Relaxed point defects in Cu2ZnSiS4 (Pmn21)

Each is one defect in a periodic cell, named by the atoms that it adds and removes. Nearby atoms may have rearranged, and its site needn't be the most stable one. Unless it was free, the lattice is the bulk crystal's, which may come from another functional.

Cu in place of one Si atom (Cu17S32Si7Zn8, charge -3), relaxed in r2SCAN:
64
Lattice="7.3125 6.4097 -6.1153 7.3125 -6.4097 -6.1153 -7.3125 6.4097 -6.1153" pbc="T T T"
S 7.312 4.357 -16.256
S 5.363 7.473 -16.082
Cu 5.455 5.306 -15.292
S 3.626 2.075 -13.214
S 10.993 2.073 -13.213
S 3.65 8.47 -13.195
S 7.307 2.258 -12.959
S 5.571 5.305 -13.019
S 1.733 5.357 -12.942
Zn 3.654 4.168 -12.279
Si 7.31 4.277 -12.296
Cu 1.816 1.082 -12.233
Cu 5.444 1.079 -12.217
Cu 9.162 1.084 -12.221
Cu 12.806 1.083 -12.232
Si -0.002 4.295 -12.217
Cu 1.811 7.54 -12.227
Cu 5.508 7.488 -12.238
S -0.001 4.357 -10.09
S 7.312 4.352 -10.146
S 7.312 -2.004 -10.019
S 1.947 1.063 -9.968
S 3.664 4.11 -9.951
S -1.925 7.506 -9.961
S 1.922 7.507 -9.963
S 5.386 7.481 -9.954
S 3.665 -2.28 -9.942
S 10.956 -2.28 -9.942
S 5.386 1.053 -9.937
S 9.235 1.052 -9.939
Cu 1.856 -1.104 -9.176
Si 3.666 2.104 -9.215
Si 10.956 2.103 -9.216
Zn 7.312 2.207 -9.241
Cu 5.465 5.317 -9.172
Si 3.666 8.537 -9.237
Zn -0.003 8.633 -9.184
Cu 5.491 -1.116 -9.097
Cu 9.131 -1.115 -9.097
Zn 0 2.206 -9.095
Cu -1.892 5.333 -9.148
Cu 1.888 5.336 -9.148
S 3.66 2.06 -7.078
S 1.737 -1.106 -6.903
S -0.001 2.149 -6.887
S 7.31 2.3 -6.889
S -5.592 5.331 -6.897
S 5.591 5.332 -6.898
S -1.817 5.414 -6.932
S 1.815 5.415 -6.932
S 7.311 -4.126 -6.832
S 5.575 -1.054 -6.828
Zn 3.655 -2.243 -6.165
Zn -3.55 4.244 -6.203
Zn 3.549 4.246 -6.203
Cu 0 4.279 -6.152
Si 7.312 4.312 -6.175
Cu 1.803 1.078 -6.123
Cu 5.498 1.128 -6.109
S 3.645 -2.301 -3.836
S 1.92 1.073 -3.839
Cu 1.846 -1.091 -3.057
Si 3.642 2.126 -3.124
Zn -0.004 2.36 -3.089

Cu in place of one Si atom (Cu17S32Si7Zn8, charge -2, atomic moments summing to 0.9 μB), relaxed in r2SCAN:
64
Lattice="7.3125 6.4097 -6.1153 7.3125 -6.4097 -6.1153 -7.3125 6.4097 -6.1153" pbc="T T T"
S 7.311 4.36 -16.255
S 5.371 7.471 -16.079
Cu 5.45 5.301 -15.297
S 3.623 2.072 -13.211
S 10.998 2.071 -13.21
S 3.66 8.474 -13.189
S 7.309 2.269 -12.966
S 5.571 5.305 -13.021
S 1.731 5.358 -12.947
Zn 3.65 4.17 -12.275
Si 7.31 4.283 -12.288
Cu 1.812 1.079 -12.231
Cu 5.449 1.097 -12.236
Cu 9.167 1.1 -12.238
Cu 12.81 1.079 -12.231
Si -0.002 4.297 -12.225
Cu 1.816 7.542 -12.227
Cu 5.507 7.485 -12.234
S -0.002 4.36 -10.094
S 7.312 4.356 -10.141
S 7.313 -2.022 -10.006
S 1.939 1.061 -9.964
S -1.927 7.503 -9.96
S 1.923 7.503 -9.96
S 3.673 -2.28 -9.946
S 10.948 -2.279 -9.946
S 5.381 1.062 -9.945
S 9.24 1.062 -9.946
S 3.659 4.114 -9.943
S 5.39 7.479 -9.948
Cu 1.859 -1.109 -9.181
Si 3.657 2.105 -9.215
Si 10.965 2.104 -9.216
Zn 7.311 2.211 -9.242
Cu 5.465 5.313 -9.17
Si 3.667 8.534 -9.238
Zn -0.003 8.637 -9.191
Cu 5.486 -1.107 -9.106
Cu 9.137 -1.105 -9.104
Zn -0.002 2.203 -9.117
Cu -1.882 5.324 -9.146
Cu 1.875 5.325 -9.144
S 3.65 2.064 -7.074
S 1.736 -1.104 -6.905
S -0.002 2.148 -6.89
S 7.31 2.293 -6.889
S -5.584 5.328 -6.894
S 5.581 5.329 -6.895
S -1.778 5.423 -6.932
S 1.776 5.424 -6.93
S 7.311 -4.125 -6.829
S 5.577 -1.053 -6.833
Zn 3.657 -2.24 -6.161
Zn -3.55 4.245 -6.202
Zn 3.549 4.246 -6.202
Si 7.311 4.304 -6.172
Cu 1.803 1.076 -6.119
Cu 5.493 1.13 -6.111
Cu -0.001 4.261 -6.139
S 3.649 -2.297 -3.829
S 1.917 1.07 -3.833
Cu 1.845 -1.096 -3.054
Si 3.641 2.124 -3.124
Zn -0.003 2.334 -3.075

Zn in place of one S atom (Cu16S31Si8Zn9, charge -2), relaxed in r2SCAN:
64
Lattice="7.3125 6.4097 -6.1153 7.3125 -6.4097 -6.1153 -7.3125 6.4097 -6.1153" pbc="T T T"
S 7.29 4.386 -16.258
S 5.307 7.442 -16.215
Cu 5.419 5.337 -15.33
Si 3.709 8.533 -15.33
S 3.598 2.079 -13.184
S 10.979 2.069 -13.19
S 3.87 8.451 -13.192
S 5.507 5.199 -13.066
S 7.291 2.257 -12.969
S 1.741 5.418 -13
Cu 1.718 1.096 -12.342
Cu 12.863 1.099 -12.346
Si 7.297 4.289 -12.317
Cu 1.934 7.616 -12.26
Cu 5.436 1.217 -12.161
Cu 9.143 1.199 -12.164
Zn 3.574 4.166 -12.227
Cu 6.1 7.055 -11.943
S -0.019 4.358 -10.202
S 7.301 4.368 -10.159
S 7.291 -1.836 -10.05
S 1.962 1.025 -10.098
S 3.659 -2.285 -9.965
S 10.931 -2.28 -9.959
S -1.924 7.523 -9.968
S 1.882 7.525 -9.967
S 5.355 1.148 -9.895
S 9.234 1.145 -9.898
S 3.582 4.154 -9.894
S 5.338 7.486 -9.875
Cu 1.855 -1.083 -9.221
Zn -0.018 2.149 -9.228
Si 3.561 2.12 -9.218
Zn 7.296 2.266 -9.189
Cu 5.446 5.295 -9.191
Si 3.616 8.538 -9.211
Zn -0.025 8.67 -9.197
Cu 5.393 -1.026 -9.137
Cu 9.189 -1.026 -9.139
Cu -1.797 5.37 -9.135
Cu 1.757 5.368 -9.134
S 3.412 2.035 -7.078
S 7.293 -4.02 -6.998
S 1.769 -1.212 -6.956
Zn -0.024 2.282 -6.97
S 5.525 -0.996 -6.883
S -5.604 5.304 -6.912
S 5.557 5.303 -6.913
S -1.774 5.512 -6.858
S 1.724 5.494 -6.858
S 7.297 2.268 -6.847
Si 7.291 -2.03 -6.193
Zn -3.597 4.192 -6.209
Zn 3.549 4.183 -6.201
Si 7.289 4.289 -6.168
Zn 3.69 -2.255 -6.116
Cu 5.353 1.203 -6.146
Si -0.033 4.383 -6.127
Cu 1.242 0.678 -5.864
S 3.695 -2.257 -3.786
S 1.948 1.078 -3.767
Zn -0.013 2.348 -3.357
Cu 1.842 -1.109 -3.072
Si 3.662 2.133 -3.089

Zn in place of one S atom (Cu16S31Si8Zn9, charge -4), relaxed in r2SCAN:
64
Lattice="7.3125 6.4097 -6.1153 7.3125 -6.4097 -6.1153 -7.3125 6.4097 -6.1153" pbc="T T T"
S 7.296 4.42 -16.226
S 5.303 7.491 -16.231
Cu 5.332 5.353 -15.44
S 3.618 2.012 -13.203
S 10.974 2.02 -13.205
S 5.207 5.28 -13.22
S 3.813 8.474 -13.233
S 1.726 5.407 -13.016
S 7.294 2.536 -12.923
Cu 1.714 1.102 -12.361
Cu 12.873 1.113 -12.35
Zn 3.551 4.123 -12.279
Cu 5.561 1.285 -12.208
Cu 9.033 1.301 -12.202
Si 7.287 4.795 -12.185
Cu 1.945 7.588 -12.244
Cu 6.098 6.888 -11.887
S -0.015 4.365 -10.2
S 7.292 -1.843 -10.07
S 1.965 1.091 -10.125
S 1.874 7.528 -9.954
S 5.351 1.11 -9.932
S 9.226 1.111 -9.928
S 3.598 4.167 -9.933
S 7.287 4.199 -9.938
S -1.913 7.517 -9.95
S 5.369 7.458 -9.864
Cu 1.942 -1.039 -9.327
Si 3.598 2.14 -9.25
Cu 9.204 -1.055 -9.158
Cu 5.38 -1.049 -9.161
Si 10.982 2.134 -9.246
Zn -0.03 2.174 -9.173
Si 3.632 8.508 -9.226
Zn 7.282 2.155 -9.062
Cu -1.804 5.348 -9.134
Cu 5.475 5.276 -9.141
Cu 1.772 5.363 -9.137
Zn -0.02 8.722 -9.079
S 2.073 -1.114 -7.112
S 3.464 2.077 -7.122
S 7.295 -4.01 -6.992
S 5.546 -1.008 -6.903
Zn 0.018 2.159 -6.898
S -5.596 5.293 -6.867
S 5.567 5.308 -6.868
S -1.723 5.51 -6.857
S 1.7 5.531 -6.859
S 7.288 2.22 -6.727
Zn -3.561 4.189 -6.254
Zn 3.535 4.206 -6.266
Zn 3.708 -2.28 -6.161
Si 7.292 -2.003 -6.195
Si -0.002 4.319 -6.161
Cu 5.319 1.169 -6.123
Si 7.294 4.271 -6.128
Cu 1.16 0.444 -5.739
S -3.618 4.074 -3.911
S 3.576 4.069 -3.916
S 3.677 -2.25 -3.814
S 1.909 1.038 -3.736
Zn -0.012 2.365 -3.297
Si 3.647 2.094 -3.11
Cu 1.795 -1.147 -3.028

Zn in place of one S atom (Cu16S31Si8Zn9, charge -1, atomic moments summing to 0.6 μB), relaxed in r2SCAN:
64
Lattice="7.3125 6.4097 -6.1153 7.3125 -6.4097 -6.1153 -7.3125 6.4097 -6.1153" pbc="T T T"
S 7.292 4.367 -16.274
S 5.322 7.437 -16.177
Cu 5.43 5.31 -15.337
S 3.576 2.074 -13.214
S 11.007 2.067 -13.224
S 3.872 8.451 -13.187
S 5.528 5.165 -13.077
S 7.297 2.213 -12.985
S 1.728 5.413 -12.969
Cu 1.737 1.071 -12.314
Cu 12.838 1.068 -12.314
Si 7.297 4.225 -12.321
Cu 1.927 7.621 -12.26
Cu 5.41 1.229 -12.167
Cu 9.178 1.218 -12.171
Zn 3.573 4.159 -12.232
Cu 6.021 7.081 -12.062
S 7.29 4.358 -10.175
S 1.944 1.024 -10.062
S -0.018 4.325 -10.133
S 3.676 -2.271 -9.968
S 10.916 -2.27 -9.953
S 7.293 -1.826 -10.044
S -1.961 7.512 -9.971
S 1.915 7.518 -9.974
S 5.339 1.144 -9.902
S 9.239 1.144 -9.905
S 3.582 4.155 -9.897
S 5.41 7.514 -9.926
Zn -0.024 2.068 -9.258
Cu 1.848 -1.11 -9.228
Si 3.566 2.13 -9.208
Si 11.01 2.134 -9.206
Zn 7.288 2.261 -9.197
Cu 5.446 5.321 -9.208
Si 3.653 8.545 -9.246
Zn -0.028 8.647 -9.217
Cu 5.405 -1.013 -9.113
Cu 9.179 -1.013 -9.109
Cu -1.81 5.363 -9.126
Cu 1.768 5.37 -9.123
S 3.401 2.027 -7.066
S 1.75 -1.242 -6.966
S 7.288 -4.04 -6.922
S 5.539 -1.002 -6.855
S 7.293 2.261 -6.855
Zn -0.023 2.353 -6.932
S -5.599 5.302 -6.928
S 5.549 5.296 -6.924
S -1.782 5.526 -6.856
S 1.743 5.511 -6.851
Zn -3.598 4.198 -6.205
Zn 3.558 4.181 -6.185
Si 7.291 4.286 -6.185
Zn 3.693 -2.264 -6.123
Si 7.291 -2.039 -6.142
Cu 5.353 1.207 -6.141
Si -0.025 4.46 -6.111
Cu 1.391 0.742 -6.008
S 3.681 -2.254 -3.787
S 1.869 1.106 -3.82
Zn -0.017 2.41 -3.165
Cu 1.819 -1.085 -3.094
Si 3.62 2.134 -3.121

Zn in place of one S atom (Cu16S31Si8Zn9, charge -3, atomic moments summing to 0.6 μB), relaxed in r2SCAN:
64
Lattice="7.3125 6.4097 -6.1153 7.3125 -6.4097 -6.1153 -7.3125 6.4097 -6.1153" pbc="T T T"
S 7.293 4.411 -16.261
S 5.311 7.487 -16.217
Cu 5.365 5.352 -15.426
S 3.614 2.008 -13.203
S 10.979 2.012 -13.208
S 5.286 5.198 -13.191
S 3.819 8.472 -13.219
S 1.724 5.406 -12.994
S 7.295 2.502 -12.929
Cu 1.723 1.089 -12.342
Cu 12.867 1.095 -12.341
Zn 3.534 4.11 -12.264
Si 7.29 4.714 -12.25
Cu 5.549 1.266 -12.204
Cu 9.047 1.274 -12.206
Cu 1.929 7.599 -12.246
Cu 6.098 6.85 -11.907
S -0.016 4.344 -10.17
S 1.97 1.07 -10.104
S 7.291 4.278 -10.054
S 3.685 -2.307 -10.008
S 10.899 -2.307 -10.003
S 7.29 -1.832 -10.04
S -1.912 7.524 -9.953
S 1.874 7.529 -9.957
S 5.354 1.126 -9.924
S 9.236 1.125 -9.928
S 3.596 4.169 -9.926
S 5.371 7.505 -9.897
Cu 1.908 -1.06 -9.302
Zn -0.015 2.129 -9.17
Si 3.595 2.144 -9.234
Si 10.992 2.142 -9.232
Cu 5.474 5.314 -9.189
Si 3.623 8.526 -9.228
Cu 5.38 -1.032 -9.135
Cu 9.199 -1.033 -9.135
Zn 7.296 2.206 -9.147
Cu -1.803 5.357 -9.127
Cu 1.768 5.365 -9.127
Zn -0.018 8.722 -9.104
S 1.99 -1.209 -7.068
S 3.459 2.069 -7.106
S 7.296 -4.021 -6.955
S 5.546 -1.006 -6.878
Zn 0.003 2.164 -6.888
S -5.601 5.302 -6.911
S 5.561 5.307 -6.904
S 7.293 2.241 -6.801
S -1.725 5.499 -6.849
S 1.692 5.509 -6.849
Si 7.292 -2.017 -6.165
Zn -3.581 4.2 -6.245
Zn 3.54 4.205 -6.242
Si 7.293 4.278 -6.165
Zn 3.737 -2.304 -6.141
Cu 5.345 1.187 -6.128
Si -0.011 4.322 -6.114
Cu 1.157 0.419 -5.763
S 3.676 -2.243 -3.804
S 1.897 1.105 -3.773
Zn -0.027 2.389 -3.231
Cu 1.797 -1.089 -3.084
Si 3.653 2.116 -3.109

Zn in place of one Si atom (Cu16S32Si7Zn9, charge -2), loosely relaxed in r2SCAN:
64
Lattice="7.3125 6.4097 -6.1153 7.3125 -6.4097 -6.1153 -7.3125 6.4097 -6.1153" pbc="T T T"
S 7.312 4.36 -16.255
S 5.367 7.472 -16.079
Cu 5.46 5.307 -15.287
S 3.626 2.074 -13.21
S 10.995 2.074 -13.208
S 3.652 8.464 -13.194
S 7.31 2.266 -12.965
S 5.571 5.309 -13.016
S 1.733 5.359 -12.951
Zn 3.65 4.172 -12.276
Si 7.311 4.284 -12.29
Cu 1.816 1.084 -12.23
Cu 5.455 1.105 -12.215
Cu 9.159 1.108 -12.218
Cu 12.806 1.086 -12.229
Cu 1.808 7.538 -12.224
Cu 5.497 7.483 -12.23
S -0.001 4.358 -10.099
S 7.312 4.357 -10.143
S 7.312 -2.023 -9.978
S 1.944 1.062 -9.965
S -1.924 7.503 -9.959
S 1.921 7.504 -9.96
S 5.385 7.477 -9.952
S 3.66 -2.282 -9.941
S 10.963 -2.282 -9.939
S 5.384 1.056 -9.939
S 9.236 1.057 -9.94
S 3.662 4.114 -9.946
Cu 1.851 -1.102 -9.172
Si 3.662 2.108 -9.215
Si 10.959 2.107 -9.217
Zn -0.001 2.208 -9.151
Zn 7.311 2.214 -9.239
Cu -1.877 5.329 -9.166
Cu 1.872 5.332 -9.166
Cu 5.465 5.312 -9.17
Si 3.663 8.533 -9.232
Zn -0.003 8.64 -9.19
Cu 5.465 -1.103 -9.107
Cu 9.157 -1.101 -9.107
S 3.658 2.055 -7.077
S 1.738 -1.101 -6.901
S -0.001 2.136 -6.913
S 7.31 2.3 -6.889
S -5.591 5.334 -6.897
S 5.588 5.335 -6.897
S -1.853 5.42 -6.933
S 1.85 5.42 -6.933
S 7.311 -4.124 -6.834
S 5.576 -1.051 -6.837
Zn 3.658 -2.238 -6.162
Zn -3.598 4.22 -6.191
Zn 3.594 4.222 -6.189
Zn -0.001 4.293 -6.152
Si 7.31 4.309 -6.171
Si 7.311 -2.11 -6.118
Cu 1.813 1.074 -6.115
Cu 5.5 1.127 -6.108
S 3.647 -2.296 -3.831
S 1.92 1.069 -3.836
Cu 1.846 -1.096 -3.055
Si 3.646 2.122 -3.119
Zn -0.004 2.302 -3.08

Zn in place of one Si atom (Cu16S32Si7Zn9, charge -1, atomic moments summing to 0.9 μB), relaxed in r2SCAN:
64
Lattice="7.3125 6.4097 -6.1153 7.3125 -6.4097 -6.1153 -7.3125 6.4097 -6.1153" pbc="T T T"
S 7.311 4.363 -16.249
S 5.373 7.47 -16.076
Cu 5.452 5.298 -15.297
S 3.624 2.072 -13.203
S 10.998 2.071 -13.202
S 3.662 8.462 -13.189
S 7.31 2.266 -12.963
S 5.572 5.307 -13.018
S 1.732 5.363 -12.951
Zn 3.648 4.172 -12.274
Si 7.31 4.282 -12.283
Cu 1.812 1.084 -12.23
Cu 5.457 1.108 -12.23
Cu 9.162 1.11 -12.231
Cu 12.81 1.084 -12.229
Cu 1.812 7.547 -12.228
Cu 5.503 7.488 -12.238
S -0.002 4.369 -10.098
S 7.312 4.359 -10.136
S 7.311 -2.024 -9.973
S 1.938 1.06 -9.962
S -1.926 7.503 -9.957
S 1.922 7.504 -9.958
S 3.668 -2.282 -9.943
S 10.953 -2.282 -9.942
S 5.382 1.061 -9.942
S 9.238 1.061 -9.943
S 3.657 4.116 -9.941
S 5.39 7.477 -9.949
Cu 1.858 -1.112 -9.181
Si 3.655 2.107 -9.218
Si 10.966 2.106 -9.219
Zn -0.001 2.21 -9.164
Zn 7.31 2.215 -9.239
Cu -1.872 5.324 -9.16
Cu 1.867 5.325 -9.16
Cu 5.464 5.308 -9.174
Si 3.664 8.53 -9.228
Zn -0.003 8.639 -9.188
Cu 5.463 -1.105 -9.116
Cu 9.159 -1.104 -9.115
S 3.649 2.052 -7.073
S 1.735 -1.102 -6.903
S -0.001 2.14 -6.914
S 7.31 2.297 -6.887
S -5.592 5.335 -6.897
S 5.587 5.335 -6.897
S -1.85 5.418 -6.929
S 1.847 5.419 -6.929
S 7.311 -4.123 -6.829
S 5.576 -1.047 -6.836
Zn 3.66 -2.238 -6.16
Zn -3.61 4.223 -6.195
Zn 3.604 4.224 -6.194
Si 7.31 4.309 -6.168
Si 7.311 -2.108 -6.121
Cu 1.808 1.078 -6.122
Cu 5.497 1.136 -6.111
Zn -0.001 4.293 -6.148
S 3.651 -2.294 -3.827
S 1.918 1.068 -3.833
Cu 1.846 -1.101 -3.058
Si 3.644 2.12 -3.114
Zn -0.003 2.296 -3.07

Si in place of one S atom (Cu16S31Si9Zn8, charge -2), relaxed in r2SCAN:
64
Lattice="7.3125 6.4097 -6.1153 7.3125 -6.4097 -6.1153 -7.3125 6.4097 -6.1153" pbc="T T T"
S 7.319 4.355 -16.245
S 5.4 7.501 -16.058
Cu 5.477 5.327 -15.283
S 3.664 2.005 -13.179
S 10.988 2.102 -13.188
S 3.653 8.459 -13.183
S 7.319 2.328 -12.969
S 1.721 5.314 -13.02
S 5.544 5.36 -13.006
Zn 3.649 4.138 -12.299
Si 7.287 4.33 -12.284
Cu 1.806 7.495 -12.268
Cu 1.809 1.084 -12.208
Cu 5.527 1.059 -12.226
Cu 9.115 1.15 -12.182
Cu 12.801 1.074 -12.224
Cu 5.47 7.494 -12.189
S 0.009 4.364 -10.157
S 7.28 -2.085 -10.108
S 7.309 4.381 -10.134
S 5.41 1.062 -9.95
S 3.681 4.094 -9.98
S 1.937 7.505 -10.008
S 3.647 -2.278 -9.913
S 11.001 -2.314 -9.89
S 1.926 1.077 -9.94
S 9.248 1.076 -9.925
S -1.901 7.461 -9.932
S 5.369 7.459 -9.925
Cu 1.835 -1.085 -9.154
Cu 5.473 -1.101 -9.163
Cu 9.139 -1.136 -9.195
Si 3.675 2.104 -9.207
Si 10.969 2.116 -9.208
Zn 7.331 2.24 -9.227
Cu 1.855 5.295 -9.222
Si 3.645 8.526 -9.212
Zn 0.03 8.625 -9.194
Zn 0.02 2.276 -9.14
Cu -1.832 5.294 -9.128
Cu 5.452 5.289 -9.131
S 3.698 2.015 -7.081
Si 1.788 5.523 -7.002
S 7.312 -4.15 -6.885
S 5.578 -1.065 -6.893
S 1.712 -1.034 -6.884
S 7.318 2.294 -6.882
S -5.561 5.328 -6.884
S -1.793 5.306 -6.863
S 5.606 5.317 -6.867
S -0.054 2.255 -6.837
Zn 3.632 -2.206 -6.162
Si 7.293 -2.139 -6.171
Zn 3.475 4.232 -6.18
Si 7.321 4.308 -6.164
Si 0.098 4.358 -6.201
Cu 1.81 1.15 -6.121
Cu 5.529 1.09 -6.086
Zn -3.643 4.171 -6.135
S 3.662 -2.282 -3.818
S 1.947 1.064 -3.838
Si 3.679 2.105 -3.089
Zn -0.002 2.228 -3.118
Cu 1.852 -1.094 -3.045

Si in place of one Cu atom (Cu15S32Si9Zn8, charge +3), loosely relaxed in r2SCAN:
64
Lattice="7.3125 6.4097 -6.1153 7.3125 -6.4097 -6.1153 -7.3125 6.4097 -6.1153" pbc="T T T"
S 7.28 4.377 -16.224
S 5.35 7.463 -16.066
Cu 5.438 5.312 -15.261
S 10.989 2.059 -13.174
S 3.622 8.459 -13.187
S 3.605 1.995 -13.134
S 7.286 2.285 -12.972
S 1.765 5.337 -13.007
S 5.58 5.352 -13.006
Si 1.818 1.106 -12.286
Si 7.313 4.305 -12.274
Cu 5.5 1.09 -12.194
Cu 9.128 1.122 -12.219
Cu 12.807 1.071 -12.222
Zn 3.695 4.283 -12.205
Si 0.056 4.364 -12.207
Cu 1.8 7.505 -12.197
Cu 5.476 7.523 -12.219
S 7.319 -2.051 -10.126
S 1.917 1.077 -10.093
S 0.04 4.383 -10.09
S 7.317 4.378 -10.126
S 3.659 -2.271 -9.919
S 10.955 -2.308 -9.9
S 5.43 1.043 -9.941
S 9.222 1.059 -9.947
S 3.656 4.146 -9.904
S -1.926 7.463 -9.938
S 1.917 7.488 -9.933
S 5.362 7.465 -9.949
Cu 1.829 -1.1 -9.204
Cu 9.152 -1.097 -9.165
Si 3.765 2.148 -9.246
Si 10.934 2.115 -9.218
Zn -0.183 2.293 -9.17
Zn 7.349 2.254 -9.22
Cu -1.847 5.297 -9.166
Cu 5.481 5.316 -9.161
Si 3.646 8.528 -9.202
Zn 0.012 8.642 -9.188
Cu 5.482 -1.123 -9.146
Cu 1.864 5.351 -9.115
S 3.655 1.998 -7.126
S 1.731 -1.079 -6.932
S 5.622 -1.126 -6.882
S -0.005 2.286 -6.872
S 7.336 2.335 -6.866
S 5.526 5.337 -6.893
S -5.585 5.45 -6.878
S -1.701 5.353 -6.904
S 1.757 5.355 -6.861
S 7.372 -4.213 -6.843
Cu 1.796 1.072 -6.173
Si 0.03 4.308 -6.161
Zn 3.635 -2.234 -6.135
Cu 5.517 1.072 -6.121
Zn -3.47 4.1 -6.104
Zn 3.612 4.129 -6.149
Si 7.194 4.3 -6.105
S 1.904 1.041 -3.887
S 3.65 -2.277 -3.796
Zn -0.026 2.2 -3.26
Si 3.627 2.075 -3.208
Cu 1.855 -1.067 -3.049

Si in place of one Cu atom (Cu15S32Si9Zn8, charge +2, atomic moments summing to 0.6 μB), relaxed in r2SCAN:
64
Lattice="7.3125 6.4097 -6.1153 7.3125 -6.4097 -6.1153 -7.3125 6.4097 -6.1153" pbc="T T T"
S 7.316 4.369 -16.251
S 5.391 7.457 -16.078
Cu 5.466 5.296 -15.281
S 10.978 2.047 -13.184
S 3.667 8.408 -13.206
S 3.535 1.969 -13.108
S 7.27 2.27 -12.976
S 5.563 5.316 -13.013
S 1.749 5.372 -13.006
Si 1.657 1.003 -12.283
Si 7.302 4.288 -12.281
Cu 5.453 1.096 -12.192
Cu 9.118 1.123 -12.226
Cu 12.838 1.1 -12.235
Zn 3.646 4.238 -12.212
Cu 1.813 7.531 -12.209
Cu 5.514 7.487 -12.226
S 7.32 -2.027 -10.136
S 0.026 4.406 -10.113
S 7.315 4.364 -10.138
S 1.954 1.107 -10.011
S 9.24 1.064 -9.957
S 5.373 7.469 -9.956
S 3.675 -2.278 -9.919
S 10.951 -2.31 -9.88
S 5.416 1.072 -9.928
S 3.665 4.163 -9.897
S -1.947 7.478 -9.898
S 1.92 7.496 -9.943
Cu 1.847 -1.081 -9.201
Cu 9.154 -1.086 -9.161
Si 10.969 2.098 -9.233
Si 3.742 2.165 -9.203
Zn 7.353 2.244 -9.214
Zn -0.107 2.29 -9.205
Cu -1.846 5.303 -9.154
Cu 5.497 5.324 -9.151
Si 3.652 8.525 -9.209
Zn 0.011 8.651 -9.193
Cu 5.48 -1.094 -9.144
Cu 1.859 5.354 -9.126
S 3.637 2.056 -7.075
S 7.265 -4.017 -6.91
S 1.719 -1.079 -6.923
S 5.564 -1.024 -6.877
S 0.002 2.293 -6.883
S 7.299 2.266 -6.864
S -5.481 5.18 -6.941
S 5.611 5.349 -6.886
S -1.703 5.35 -6.893
S 1.766 5.358 -6.866
Zn 3.641 -2.237 -6.166
Si 0.035 4.314 -6.165
Si 7.311 -1.98 -6.128
Cu 1.793 1.072 -6.135
Cu 5.465 1.125 -6.062
Zn -3.469 4.056 -6.112
Zn 3.666 4.186 -6.129
Si 7.292 4.255 -6.146
S 3.683 -2.299 -3.828
S 1.882 1.034 -3.842
Zn -0.04 2.243 -3.218
Cu 1.868 -1.125 -3.082
Si 3.602 2.076 -3.141

Si in place of one Zn atom (Cu16S32Si9Zn7, charge +2), relaxed in r2SCAN:
64
Lattice="7.3125 6.4097 -6.1153 7.3125 -6.4097 -6.1153 -7.3125 6.4097 -6.1153" pbc="T T T"
S 7.315 4.333 -16.257
S 5.541 7.54 -16.024
Cu 5.511 5.311 -15.277
S 3.631 2.031 -13.183
S 10.998 2.033 -13.183
S 3.673 8.465 -13.171
S 7.315 2.273 -12.964
S 1.727 5.341 -12.982
S 5.584 5.331 -13.006
Zn 3.665 4.161 -12.289
Si 7.315 4.287 -12.269
Cu 5.531 7.497 -12.252
Cu 1.772 1.091 -12.201
Cu 5.483 1.113 -12.213
Cu 9.148 1.112 -12.214
Cu 12.857 1.09 -12.199
Cu 1.813 7.519 -12.215
S 7.314 -2.06 -10.163
S 0.002 4.254 -10.081
S 7.314 4.344 -10.126
S 5.393 7.484 -9.982
S 3.637 -2.278 -9.902
S 10.99 -2.278 -9.903
S 9.315 1.05 -9.948
S 1.776 1.129 -9.914
S 5.317 1.054 -9.946
S 3.654 4.149 -9.933
S -1.915 7.464 -9.943
S 1.918 7.462 -9.944
Cu 1.802 -1.088 -9.162
Cu 5.469 -1.112 -9.155
Cu 9.156 -1.112 -9.152
Si 3.666 2.174 -9.178
Zn 7.32 2.21 -9.235
Si 10.963 2.174 -9.176
Si 0.004 2.266 -9.226
Cu -1.835 5.3 -9.154
Cu 1.834 5.299 -9.153
Cu 5.484 5.329 -9.163
Si 3.656 8.51 -9.216
Zn 0.003 8.627 -9.188
S 3.646 2.054 -7.057
S 0.004 2.298 -7.025
S 7.313 -4.144 -6.911
S 1.732 -1.077 -6.892
S 5.589 -1.069 -6.869
S 7.316 2.275 -6.895
S -5.576 5.341 -6.883
S 5.579 5.344 -6.884
S -1.748 5.359 -6.892
S 1.75 5.356 -6.89
Zn 3.65 -2.247 -6.176
Si 7.314 -2.146 -6.239
Si 7.314 4.285 -6.17
Si -0.001 4.381 -6.183
Cu 1.791 1.087 -6.134
Cu 5.507 1.108 -6.099
Zn -3.669 4.183 -6.121
Zn 3.674 4.182 -6.122
S 1.924 1.072 -3.865
S 3.662 -2.262 -3.819
Si 3.659 2.101 -3.1
Zn 0.002 2.211 -3.14
Cu 1.831 -1.082 -3.046
